Relaxed structures: RbGaHf2O6

Hydrostatic pressure was applied to RbGaHf2O6. The atoms and the lattice relaxed at each pressure.

RbGaHf2O6 (P4/mmm), at 2.5 GPa, relaxed in r2SCAN (VASP):
{"group": "P4/mmm", "cell": {"a": 5.939, "c": 4.025}, "sites": [["Ga", "1a", 0, 0, 0], ["Hf", "2f", 0, 0.5, 0], ["O", "2e", 0, 0.5, 0.5], ["O", "4j", 0.2271, 0.2271, 0], ["Rb", "1d", 0.5, 0.5, 0.5]]}

RbGaHf2O6 (P4/mmm), at 2.5 GPa, relaxed in PBEsol (VASP):
{"group": "P4/mmm", "cell": {"a": 5.924, "c": 4.024}, "sites": [["Ga", "1a", 0, 0, 0], ["Hf", "2f", 0, 0.5, 0], ["O", "2e", 0, 0.5, 0.5], ["O", "4j", 0.2279, 0.2279, 0], ["Rb", "1d", 0.5, 0.5, 0.5]]}

RbGaHf2O6 (P4/mmm), at 5 GPa, relaxed in r2SCAN (VASP):
{"group": "P4/mmm", "cell": {"a": 5.91, "c": 4.007}, "sites": [["Ga", "1a", 0, 0, 0], ["Hf", "2f", 0, 0.5, 0], ["O", "2e", 0, 0.5, 0.5], ["O", "4j", 0.2277, 0.2277, 0], ["Rb", "1d", 0.5, 0.5, 0.5]]}

RbGaHf2O6 (P4/mmm), at 5 GPa, relaxed in PBEsol (VASP):
{"group": "P4/mmm", "cell": {"a": 5.894, "c": 4.005}, "sites": [["Ga", "1a", 0, 0, 0], ["Hf", "2f", 0, 0.5, 0], ["O", "2e", 0, 0.5, 0.5], ["O", "4j", 0.2285, 0.2285, 0], ["Rb", "1d", 0.5, 0.5, 0.5]]}

RbGaHf2O6 (P4/mmm), at 7.5 GPa, relaxed in r2SCAN (VASP):
{"group": "P4/mmm", "cell": {"a": 5.882, "c": 3.99}, "sites": [["Ga", "1a", 0, 0, 0], ["Hf", "2f", 0, 0.5, 0], ["O", "2e", 0, 0.5, 0.5], ["O", "4j", 0.2283, 0.2283, 0], ["Rb", "1d", 0.5, 0.5, 0.5]]}

RbGaHf2O6 (P4/mmm), at 7.5 GPa, relaxed in PBEsol (VASP):
{"group": "P4/mmm", "cell": {"a": 5.866, "c": 3.988}, "sites": [["Ga", "1a", 0, 0, 0], ["Hf", "2f", 0, 0.5, 0], ["O", "2e", 0, 0.5, 0.5], ["O", "4j", 0.2291, 0.2291, 0], ["Rb", "1d", 0.5, 0.5, 0.5]]}

RbGaHf2O6 (P4/mmm), at 10 GPa, relaxed in r2SCAN (VASP):
{"group": "P4/mmm", "cell": {"a": 5.857, "c": 3.974}, "sites": [["Ga", "1a", 0, 0, 0], ["Hf", "2f", 0, 0.5, 0], ["O", "2e", 0, 0.5, 0.5], ["O", "4j", 0.2288, 0.2288, 0], ["Rb", "1d", 0.5, 0.5, 0.5]]}

RbGaHf2O6 (P4/mmm), at 10 GPa, relaxed in PBEsol (VASP):
{"group": "P4/mmm", "cell": {"a": 5.84, "c": 3.972}, "sites": [["Ga", "1a", 0, 0, 0], ["Hf", "2f", 0, 0.5, 0], ["O", "2e", 0, 0.5, 0.5], ["O", "4j", 0.2297, 0.2297, 0], ["Rb", "1d", 0.5, 0.5, 0.5]]}
